Relaxed crystal structures

KBaNb5O9 (P4mm), relaxed in r2SCAN:
{"group": "P4mm", "cell": {"a": 4.144, "c": 12.263}, "sites": [["K", "1b", 0.5, 0.5, 0.168], ["Ba", "1b", 0.5, 0.5, 0.8403], ["Nb", "1a", 0, 0, 0.0061], ["Nb", "1a", 0, 0, 0.3312], ["Nb", "1a", 0, 0, 0.6664], ["Nb", "2c", 0.5, 0, 0.4993], ["O", "2c", 0.5, 0, -0.0026], ["O", "1a", 0, 0, 0.1604], ["O", "1a", 0, 0, 0.839], ["O", "2c", 0.5, 0, 0.3292], ["O", "2c", 0.5, 0, 0.6728], ["O", "1b", 0.5, 0.5, 0.501]]}

KBaTaNb4O9 (P4mm), relaxed in r2SCAN:
{"group": "P4mm", "cell": {"a": 4.137, "c": 12.248}, "sites": [["K", "1b", 0.5, 0.5, 0.168], ["Ba", "1b", 0.5, 0.5, 0.8431], ["Nb", "1a", 0, 0, 0.0083], ["Ta", "1a", 0, 0, 0.3321], ["Nb", "1a", 0, 0, 0.669], ["Nb", "2c", 0.5, 0, 0.5023], ["O", "2c", 0.5, 0, 0.001], ["O", "1a", 0, 0, 0.1653], ["O", "1a", 0, 0, 0.8424], ["O", "2c", 0.5, 0, 0.3294], ["O", "2c", 0.5, 0, 0.6757], ["O", "1b", 0.5, 0.5, 0.5031]]}

K2Nb4WO9 (P4mm), relaxed in r2SCAN:
{"group": "P4mm", "cell": {"a": 4.092, "c": 12.144}, "sites": [["K", "1b", 0.5, 0.5, 0.168], ["K", "1b", 0.5, 0.5, 0.85], ["Nb", "1a", 0, 0, 0.0104], ["W", "1a", 0, 0, 0.3369], ["Nb", "1a", 0, 0, 0.6828], ["Nb", "2c", 0.5, 0, 0.5037], ["O", "2c", 0.5, 0, 0.0098], ["O", "1a", 0, 0, 0.1732], ["O", "1a", 0, 0, 0.8469], ["O", "2c", 0.5, 0, 0.3321], ["O", "2c", 0.5, 0, 0.6778], ["O", "1b", 0.5, 0.5, 0.5052]]}

KBaNb4WO9 (P4mm), relaxed in r2SCAN:
{"group": "P4mm", "cell": {"a": 4.125, "c": 12.174}, "sites": [["K", "1b", 0.5, 0.5, 0.168], ["Ba", "1b", 0.5, 0.5, 0.8407], ["Nb", "1a", 0, 0, 0.0079], ["W", "1a", 0, 0, 0.333], ["Nb", "1a", 0, 0, 0.6654], ["Nb", "2c", 0.5, 0, 0.496], ["O", "2c", 0.5, 0, -0.0003], ["O", "1a", 0, 0, 0.1646], ["O", "1a", 0, 0, 0.8403], ["O", "2c", 0.5, 0, 0.3258], ["O", "2c", 0.5, 0, 0.6711], ["O", "1b", 0.5, 0.5, 0.4971]]}

RbBaTaNb4O9 (P4mm), relaxed in r2SCAN:
{"group": "P4mm", "cell": {"a": 4.148, "c": 12.294}, "sites": [["Rb", "1b", 0.5, 0.5, 0.168], ["Ba", "1b", 0.5, 0.5, 0.8427], ["Nb", "1a", 0, 0, 0.0073], ["Ta", "1a", 0, 0, 0.3339], ["Nb", "1a", 0, 0, 0.6698], ["Nb", "2c", 0.5, 0, 0.5038], ["O", "2c", 0.5, 0, -0.0014], ["O", "1a", 0, 0, 0.165], ["O", "1a", 0, 0, 0.8422], ["O", "2c", 0.5, 0, 0.3324], ["O", "2c", 0.5, 0, 0.6764], ["O", "1b", 0.5, 0.5, 0.5048]]}

RbBaTa2Nb3O9 (P4mm), relaxed in r2SCAN:
{"group": "P4mm", "cell": {"a": 4.142, "c": 12.297}, "sites": [["Rb", "1b", 0.5, 0.5, 0.168], ["Ba", "1b", 0.5, 0.5, 0.8437], ["Nb", "1a", 0, 0, 0.0072], ["Ta", "1a", 0, 0, 0.3336], ["Ta", "1a", 0, 0, 0.6697], ["Nb", "2c", 0.5, 0, 0.5029], ["O", "2c", 0.5, 0, -0.0023], ["O", "1a", 0, 0, 0.1639], ["O", "1a", 0, 0, 0.8393], ["O", "2c", 0.5, 0, 0.3318], ["O", "2c", 0.5, 0, 0.6778], ["O", "1b", 0.5, 0.5, 0.5043]]}

NbRu3Ga4 (Im-3m), relaxed in r2SCAN:
{"group": "Im-3m", "cell": {"a": 6.107}, "sites": [["Nb", "2a", 0, 0, 0], ["Ru", "6b", 0, 0.5, 0.5], ["Ga", "8c", 0.25, 0.25, 0.25]]}

RbBaTa2Nb3O9 (P4mm), relaxed in r2SCAN:
{"group": "P4mm", "cell": {"a": 4.142, "c": 24.544}, "sites": [["Ta", "1a", 0, 0, 0], ["O", "2c", 0.5, 0, 0.0006], ["Rb", "1b", 0.5, 0.5, 0.0809], ["O", "1a", 0, 0, 0.0829], ["Ta", "1a", 0, 0, 0.1627], ["O", "2c", 0.5, 0, 0.1663], ["Ba", "1b", 0.5, 0.5, 0.2454], ["O", "1a", 0, 0, 0.2441], ["Ta", "1a", 0, 0, 0.332], ["O", "2c", 0.5, 0, 0.3261], ["Nb", "2c", 0.5, 0, 0.4129], ["O", "1b", 0.5, 0.5, 0.417], ["Nb", "1a", 0, 0, 0.5006], ["O", "2c", 0.5, 0, 0.5], ["Nb", "2c", 0.5, 0, 0.5874], ["O", "1b", 0.5, 0.5, 0.5836], ["Nb", "1a", 0, 0, 0.668], ["O", "2c", 0.5, 0, 0.673], ["Ba", "1b", 0.5, 0.5, 0.7538], ["O", "1a", 0, 0, 0.7575], ["Ta", "1a", 0, 0, 0.8375], ["O", "2c", 0.5, 0, 0.8348], ["Rb", "1b", 0.5, 0.5, 0.9195], ["O", "1a", 0, 0, 0.9187]]}

RbBaTa2Nb3O9 (P4mm), relaxed in r2SCAN:
{"group": "P4mm", "cell": {"a": 5.86, "c": 12.312}, "sites": [["Rb", "1a", 0, 0, 0.165], ["Ba", "1b", 0.5, 0.5, 0.1616], ["Ba", "1a", 0, 0, 0.8326], ["Rb", "1b", 0.5, 0.5, 0.8298], ["Ta", "2c", 0.5, 0, -0.0017], ["Ta", "2c", 0.5, 0, 0.3311], ["Nb", "2c", 0.5, 0, 0.6643], ["Nb", "4d", 0.25, 0.25, 0.4984], ["O", "4d", 0.2501, 0.2501, -0.0007], ["O", "2c", 0.5, 0, 0.1596], ["O", "2c", 0.5, 0, 0.8402], ["O", "4d", 0.2536, 0.2536, 0.3252], ["O", "4d", 0.2462, 0.2462, 0.6689], ["O", "1a", 0, 0, 0.4968], ["O", "1b", 0.5, 0.5, 0.4992]]}
